Relaxed structures: P63/mmc Ti(10-11) on Pnma YAlO3(001)

5 cells of Ti(10-11) on 2 of YAlO3(001), with [4-51-3] along [110]; the film is strained by +0.5% and +0.4% in the plane and −0.4% along its normal. The learned potential PET-MAD placed the film on the substrate, for up to three pairs of terminations. DFT then relaxed up to 6 Å on each side of the interface, with the rest of the substrate held and the rest of the film rigid, and the same atoms of each slab alone.

The interface (Al28O84Ti60Y28), relaxed in r2SCAN+rVV10:
200
Lattice="5.3082 7.3587 0 -5.3082 7.3587 0 0 0 43.2" pbc="T T F"
O 1.718 3.551 6.519
O -3.591 7.488 6.522
O 1.717 7.488 6.522
O 1.718 10.91 6.519
O 0.017 5.519 7.061
O 0.017 12.878 7.061
Y -2.881 5.521 7.327
Y 2.428 5.521 7.327
Y -2.543 9.202 7.357
Y 2.765 9.202 7.357
Al 0.158 3.725 7.484
Al -5.151 7.313 7.485
Al 0.158 7.313 7.485
Al 0.158 11.084 7.484
O -0.21 1.84 7.554
O -0.21 9.199 7.554
O -1.521 3.954 8.446
O -1.52 7.083 8.448
O 3.788 7.083 8.448
O -1.521 11.312 8.446
O 1.081 3.957 9.037
O -4.226 7.078 9.036
O 1.082 7.078 9.036
O 1.081 11.316 9.037
O -2.796 9.198 9.569
O 2.512 9.198 9.569
Y -0.292 5.519 9.915
Y -0.292 12.878 9.915
Al -2.644 3.677 10.001
Al -2.644 7.36 10.001
Al 2.664 7.36 10.001
Al -2.644 11.036 10.001
Y 0.253 1.84 10.055
Y 0.253 9.198 10.055
O -2.518 5.518 10.427
O 2.791 5.518 10.427
O -1.103 3.342 11.073
O -1.103 7.696 11.073
O 4.205 7.696 11.073
O -1.103 10.7 11.073
O 1.565 3.35 11.544
O -3.743 7.687 11.544
O 1.565 7.687 11.544
O 1.565 10.709 11.544
O 0.111 5.519 12.158
O 0.111 12.878 12.158
Y -2.378 9.198 12.527
Y 2.93 9.198 12.527
Al 0 0 12.588
Al 0 3.679 12.588
Y -2.93 5.519 12.649
Y 2.378 5.519 12.649
Al 0 7.359 12.588
Al 0 11.038 12.588
O -0.111 1.84 13.017
O -0.111 9.198 13.017
O -1.556 4.001 13.654
O -1.556 7.037 13.654
O 3.752 7.037 13.654
O -1.556 11.36 13.654
O 1.098 4.001 14.105
O -4.21 7.037 14.105
O 1.098 7.037 14.105
O 1.098 11.36 14.105
O -2.765 9.198 14.742
O 2.543 9.198 14.742
Y -0.276 5.519 15.111
Y -0.276 12.878 15.111
Y 0.276 1.84 15.233
Al -2.654 3.679 15.172
Al 2.654 3.679 15.172
Al -2.654 7.359 15.172
Al 2.654 7.359 15.172
Y 0.276 9.198 15.233
O -2.543 5.519 15.601
O 2.765 5.519 15.601
O -1.098 3.357 16.238
O -1.098 7.681 16.238
O 4.21 7.681 16.238
O -1.098 10.716 16.238
O 1.556 3.357 16.689
O -3.752 7.681 16.689
O 1.556 7.681 16.689
O 1.556 10.716 16.689
O 0.111 5.519 17.326
O 0.111 12.878 17.326
Y -2.378 9.198 17.695
Y 2.93 9.198 17.695
Al 0 0 17.756
Al 0 3.679 17.756
Y -2.93 5.519 17.817
Y 2.378 5.519 17.817
Al 0 7.359 17.756
Al 0 11.038 17.756
O -0.111 1.84 18.185
O -0.111 9.198 18.185
O -1.56 3.987 18.822
O -1.567 7.035 18.81
O 3.748 7.051 18.821
O -1.567 11.362 18.81
O 1.089 3.986 19.293
O 1.091 7.046 19.271
O -4.219 7.052 19.293
O 1.091 11.352 19.271
O -2.764 9.198 19.902
O 2.521 9.198 19.908
Y -0.295 5.537 20.244
Y -0.296 12.86 20.243
Al 2.634 7.384 20.335
Al 2.634 11.013 20.335
Y 0.299 1.84 20.373
Al -2.65 7.373 20.376
Y 0.224 9.199 20.412
Al -2.65 11.023 20.376
O -2.565 5.491 20.738
O 2.743 5.547 20.737
O -1.095 3.339 21.427
O -1.085 7.6 21.357
O 4.213 7.699 21.427
O -1.086 10.797 21.358
O 1.562 3.353 21.909
O -3.746 7.685 21.909
O 1.522 7.727 21.903
O 1.522 10.67 21.903
O 0.13 5.538 22.471
O 0.129 12.859 22.471
Al 0.004 3.751 22.867
Y -2.893 5.379 22.949
Y 2.417 5.66 22.947
Al -0.116 7.382 22.892
Y 2.976 9.199 22.946
Al -0.117 11.015 22.892
Al 0.003 14.647 22.866
Y -2.78 9.199 23.348
O -0.45 9.198 23.394
O 0.064 1.839 23.571
O -1.572 3.794 24.01
O 3.737 7.244 24.01
O -1.524 6.776 24.093
O -1.525 11.621 24.093
Ti 0.125 9.198 25.313
Ti 0.018 6.084 25.411
Ti 0.016 12.313 25.411
Ti 0.002 0.504 25.468
Ti 0.001 3.175 25.469
Ti 2.513 4.401 25.739
Ti -2.793 6.639 25.738
Ti 2.475 7.653 25.683
Ti 2.475 10.744 25.683
Ti -2.76 9.199 26.477
Ti -1.175 1.839 27.596
Ti -1.156 4.784 27.617
Ti 4.152 6.254 27.617
Ti -1.045 7.612 27.705
Ti -1.045 10.785 27.704
Ti 1.329 6.209 27.982
Ti 1.298 9.2 27.965
Ti 1.328 12.191 27.982
Ti 1.258 3.408 28.071
Ti -4.05 7.632 28.07
Ti -2.364 3.294 29.83
Ti 2.943 7.746 29.83
Ti -2.348 9.199 29.798
Ti 2.948 4.807 29.899
Ti -2.36 6.233 29.898
Ti 0.079 1.843 30.235
Ti 0.079 4.787 30.235
Ti 0.079 7.73 30.235
Ti 0.079 10.674 30.235
Ti 0.079 13.617 30.235
Ti 1.714 3.315 32.082
Ti 1.714 6.258 32.082
Ti -3.594 7.73 32.082
Ti 1.714 9.202 32.082
Ti 1.714 12.145 32.082
Ti -1.149 3.319 32.456
Ti -1.149 6.262 32.456
Ti 4.16 7.734 32.456
Ti -1.149 9.206 32.456
Ti -1.149 12.149 32.456
Ti 0.503 1.842 34.276
Ti 0.503 4.786 34.276
Ti 0.503 7.729 34.276
Ti 0.503 10.673 34.276
Ti 0.503 13.616 34.276
Ti -2.39 4.796 34.709
Ti 2.918 6.267 34.709
Ti -2.39 7.739 34.709
Ti 2.918 9.211 34.709
Ti -2.39 10.683 34.709
Ti -0.647 3.319 36.339
Ti -0.647 6.262 36.339
Ti 4.662 7.734 36.339
Ti -0.647 9.206 36.339
Ti -0.647 12.149 36.339
Ti 1.792 4.801 36.731
Ti -3.516 6.272 36.731
Ti 1.792 7.744 36.731
Ti -3.516 9.216 36.731
Ti 1.792 10.688 36.731

The strained slab of P63/mmc Ti(10-11) alone (Ti60), relaxed in r2SCAN+rVV10:
60
Lattice="5.3082 7.3587 0 -5.3082 7.3587 0 0 0 25.6" pbc="T T F"
Ti 0.024 0.383 7.153
Ti 0.024 3.326 7.153
Ti 0.024 6.27 7.153
Ti 0.024 9.213 7.153
Ti 0.024 12.157 7.153
Ti 2.399 4.795 7.556
Ti -2.909 6.267 7.556
Ti 2.399 7.739 7.556
Ti -2.909 9.21 7.556
Ti 2.399 10.682 7.556
Ti -1.157 1.853 9.266
Ti -1.157 4.797 9.266
Ti 4.151 6.269 9.266
Ti -1.157 7.74 9.266
Ti -1.157 10.684 9.266
Ti 1.267 3.322 9.655
Ti 1.267 6.266 9.655
Ti -4.041 7.738 9.655
Ti 1.267 9.21 9.655
Ti 1.267 12.153 9.655
Ti 2.876 4.795 11.505
Ti -2.433 6.266 11.505
Ti 2.876 7.738 11.505
Ti -2.432 9.21 11.505
Ti 2.876 10.682 11.505
Ti 0.007 1.851 11.873
Ti 0.007 4.795 11.873
Ti 0.007 7.738 11.873
Ti 0.007 10.682 11.873
Ti 0.007 13.625 11.873
Ti 1.642 3.323 13.72
Ti 1.642 6.266 13.72
Ti -3.666 7.738 13.72
Ti 1.642 9.21 13.72
Ti 1.642 12.153 13.72
Ti -1.221 3.327 14.094
Ti -1.221 6.27 14.094
Ti 4.087 7.742 14.094
Ti -1.221 9.213 14.094
Ti -1.221 12.157 14.094
Ti 0.431 1.85 15.915
Ti 0.431 4.794 15.915
Ti 0.431 7.737 15.915
Ti 0.431 10.681 15.915
Ti 0.431 13.624 15.915
Ti -2.462 4.804 16.348
Ti 2.846 6.275 16.348
Ti -2.462 7.747 16.348
Ti 2.846 9.219 16.348
Ti -2.462 10.691 16.348
Ti -0.719 3.327 17.977
Ti -0.719 6.27 17.977
Ti 4.589 7.742 17.977
Ti -0.719 9.214 17.977
Ti -0.719 12.157 17.977
Ti 1.72 4.809 18.369
Ti -3.589 6.28 18.369
Ti 1.72 7.752 18.369
Ti -3.589 9.224 18.369
Ti 1.72 10.695 18.369

The interface (Al28O84Ti60Y28), relaxed in r2SCAN+rVV10:
200
Lattice="5.3082 7.3587 0 -5.3082 7.3587 0 0 0 44.8" pbc="T T F"
O -1.916 7.465 7.234
O 3.392 7.465 7.234
O 1.704 3.605 7.322
O 1.704 10.964 7.322
O 0.145 5.619 7.834
O 0.145 12.978 7.834
Y -2.851 5.644 8.162
Y 2.457 5.644 8.162
Y -2.548 9.334 8.22
Y 2.76 9.334 8.22
Al 0.192 3.791 8.305
Al -0.358 7.308 8.262
Al 4.95 7.308 8.262
Al 0.192 11.15 8.305
O -0.114 1.831 8.428
O -0.114 9.19 8.428
O -1.508 3.99 9.191
O -1.508 11.349 9.191
O -1.44 6.945 9.617
O 3.868 6.945 9.617
O -4.115 7.127 9.648
O 1.193 7.127 9.648
O 1.087 3.94 9.888
O 1.087 11.298 9.888
O -2.738 9.215 10.448
O 2.57 9.215 10.448
Y -0.212 5.529 10.823
Y -0.212 12.888 10.823
Y 0.251 1.824 10.876
Al -2.646 3.687 10.889
Al -2.647 7.352 10.895
Al 2.661 7.352 10.895
Y 0.251 9.183 10.876
Al -2.647 11.046 10.889
O -2.558 5.495 11.337
O 2.75 5.495 11.337
O -1.076 3.365 11.916
O -1.076 10.724 11.916
O -1.124 7.72 12.015
O 4.185 7.72 12.015
O 1.568 3.343 12.423
O -3.788 7.678 12.36
O 1.52 7.678 12.36
O 1.568 10.701 12.423
O 0.111 5.519 13.042
O 0.111 12.878 13.042
Y -2.378 9.198 13.41
Y 2.93 9.198 13.41
Al 0 0 13.471
Al 0 3.679 13.471
Y -2.93 5.519 13.532
Y 2.378 5.519 13.532
Al 0 7.359 13.471
Al 0 11.038 13.471
O -0.111 1.84 13.9
O -0.111 9.198 13.9
O -1.556 4.001 14.537
O -1.556 7.037 14.537
O 3.752 7.037 14.537
O -1.556 11.36 14.537
O 1.098 4.001 14.989
O -4.21 7.037 14.989
O 1.098 7.037 14.989
O 1.098 11.36 14.989
O -2.765 9.198 15.626
O 2.543 9.198 15.626
Y -0.276 5.519 15.994
Y -0.276 12.878 15.994
Y 0.276 1.84 16.116
Al -2.654 3.679 16.055
Al 2.654 3.679 16.055
Al -2.654 7.359 16.055
Al 2.654 7.359 16.055
Y 0.276 9.198 16.116
O -2.543 5.519 16.484
O 2.765 5.519 16.484
O -1.098 3.357 17.121
O -1.098 7.681 17.121
O 4.21 7.681 17.121
O -1.098 10.716 17.121
O 1.556 3.357 17.573
O -3.752 7.681 17.573
O 1.556 7.681 17.573
O 1.556 10.716 17.573
O 0.111 5.519 18.21
O 0.111 12.878 18.21
Al 0 0 18.639
Al 0 3.679 18.639
Al 0 7.359 18.639
Y -2.378 9.198 18.578
Y 2.93 9.198 18.578
Al 0 11.038 18.639
Y -2.93 5.519 18.7
Y 2.378 5.519 18.7
O -0.111 1.84 19.068
O -0.111 9.198 19.068
O -1.567 4.009 19.691
O -1.552 7.043 19.719
O 3.745 7.032 19.696
O -1.553 11.352 19.71
O 1.101 3.985 20.155
O -4.205 7.043 20.152
O 1.094 7.047 20.184
O 1.099 11.359 20.161
O -2.749 9.193 20.789
O 2.536 9.202 20.776
Y -0.301 5.493 21.106
Y -0.286 12.894 21.137
Al -2.663 7.373 21.23
Al -2.657 11.017 21.234
Y 0.257 1.85 21.278
Al -2.652 3.676 21.25
Al 2.673 7.372 21.272
Y 0.301 9.196 21.26
O -2.561 5.545 21.677
O 2.775 5.49 21.655
O -1.095 3.399 22.232
O 4.259 7.613 22.223
O -1.076 10.692 22.321
O -1.073 7.687 22.361
O 1.519 10.745 22.747
O 1.558 3.283 22.775
O -3.747 7.723 22.765
O 1.637 7.716 22.811
O 0.182 5.476 23.249
O 0.049 12.936 23.4
Al -0.037 0.076 23.723
Al -0.067 3.668 23.735
Al 0.128 7.253 23.729
Y -2.276 9.191 23.831
Al 0.012 11.135 23.765
Y 2.477 5.371 23.9
Y -2.918 5.712 23.915
O -0.388 1.853 24.218
Y 2.614 9.381 24.16
O 0.091 9.087 24.477
O -1.521 4.229 24.882
O -1.52 11.099 24.891
O 1.035 6.564 25.288
O -4.316 7.284 25.277
Ti 0.081 1.769 26.193
Ti 0.04 4.941 26.274
Ti -0.096 7.858 26.36
Ti 0.058 10.498 26.363
Ti -0.023 13.42 26.464
Ti -2.714 4.319 26.638
Ti -2.796 10.696 26.602
Ti -2.847 7.758 26.69
Ti 2.494 6.582 26.759
Ti 2.618 9.154 27.314
Ti -1.169 6.228 28.453
Ti -1.168 9.193 28.546
Ti -1.019 3.389 28.581
Ti 4.291 7.551 28.641
Ti -1.16 12.088 28.559
Ti 1.315 1.83 28.849
Ti 1.327 4.801 28.877
Ti -3.961 6.14 28.897
Ti 1.251 7.65 28.949
Ti 1.284 10.714 28.968
Ti -2.355 7.714 30.724
Ti 2.979 9.164 30.712
Ti -2.333 4.771 30.796
Ti 2.948 6.213 30.808
Ti -2.358 10.624 30.769
Ti 0.093 0.339 31.142
Ti 0.093 3.282 31.142
Ti 0.093 6.226 31.142
Ti 0.093 9.169 31.142
Ti 0.093 12.113 31.142
Ti 1.728 4.754 32.989
Ti -3.581 6.226 32.989
Ti 1.728 7.697 32.989
Ti -3.581 9.169 32.989
Ti 1.728 10.641 32.989
Ti -1.135 1.814 33.363
Ti -1.135 4.758 33.363
Ti 4.173 6.23 33.363
Ti -1.135 7.701 33.363
Ti -1.135 10.645 33.363
Ti 0.517 3.282 35.183
Ti 0.517 6.225 35.183
Ti -4.791 7.697 35.183
Ti 0.517 9.168 35.183
Ti 0.517 12.112 35.183
Ti 2.932 4.763 35.616
Ti -2.377 6.235 35.616
Ti 2.932 7.707 35.616
Ti -2.377 9.178 35.616
Ti 2.932 10.65 35.616
Ti -0.633 1.815 37.246
Ti -0.633 4.758 37.246
Ti -0.633 7.702 37.246
Ti -0.633 10.645 37.246
Ti -0.633 13.589 37.246
Ti 1.806 3.296 37.638
Ti 1.806 6.24 37.638
Ti -3.503 7.712 37.638
Ti 1.805 9.183 37.638
Ti 1.806 12.127 37.638
